Relaxed structures: R-3c InBO3(10-14) on Fd-3m C(100)

1 cell of InBO3(10-14) on 6 of C(100), with [1-210] along [011]; the film is strained by +4.0% and −0.6% in the plane and −0.9% along its normal. The learned potential PET-MAD placed the film on the substrate, for up to three pairs of terminations. DFT then relaxed up to 6 Å on each side of the interface, with the rest of the substrate held and the rest of the film rigid, and the same atoms of each slab alone.

The strained slab of R-3c InBO3(10-14) alone (14 B, 14 In and 42 O atoms), relaxed in r2SCAN+rVV10:
70
Lattice="5.0329 0 0 0 7.5494 0 0 0 32" pbc="T T F"
O 4.825 0.397 6.804
O 3.173 4.172 6.804
O 2.664 1.291 7.461
B 4.079 1.28 7.495
O 0.302 5.066 7.461
B 3.92 5.055 7.496
In 1.535 3.218 7.663
In 1.431 6.993 7.662
O 4.731 2.232 8.325
O 3.268 6.006 8.325
O 2.201 3.514 9.655
O 0.766 7.289 9.655
B 1.485 0.637 10.415
O 2.869 0.644 10.371
In 4.023 2.517 10.364
O 0.098 4.418 10.371
B 1.482 4.412 10.414
In 3.977 6.291 10.364
O 0.781 1.532 11.192
O 2.186 5.307 11.192
O 3.289 2.86 12.377
O 4.711 6.633 12.377
In 1.484 1.832 13.188
O 0.359 3.72 13.188
B 4.005 3.719 13.187
In 1.484 5.607 13.188
O 2.608 7.494 13.189
B 3.995 7.494 13.188
O 4.709 0.806 13.998
O 3.291 4.578 14
O 2.195 2.147 15.19
O 0.773 5.923 15.189
In 4 1.121 16.001
O 0.092 3.008 16.002
B 1.479 3.007 16
In 4 4.895 16.001
B 1.488 6.782 16
O 2.876 6.783 16.001
O 0.774 0.092 16.813
O 2.192 3.87 16.811
O 3.289 1.437 18.002
O 4.711 5.21 18.003
In 1.484 0.409 18.814
O 0.359 2.297 18.814
B 4.005 2.296 18.813
In 1.484 4.184 18.814
O 2.608 6.071 18.814
B 3.995 6.071 18.813
O 3.291 3.155 19.626
O 4.709 6.933 19.623
O 2.185 0.71 20.813
O 0.785 4.485 20.814
O 0.099 1.597 21.637
B 1.481 1.604 21.59
In 4.025 3.5 21.637
B 1.485 5.379 21.592
O 2.868 5.372 21.635
In 3.975 7.275 21.637
O 2.201 2.502 22.348
O 0.764 6.276 22.351
O 3.27 0.017 23.683
O 4.73 3.793 23.685
In 1.54 2.816 24.344
In 1.427 6.591 24.345
O 0.3 0.964 24.546
B 3.919 0.971 24.51
O 2.667 4.738 24.547
B 4.081 4.746 24.513
O 3.172 1.849 25.207
O 4.829 5.625 25.21
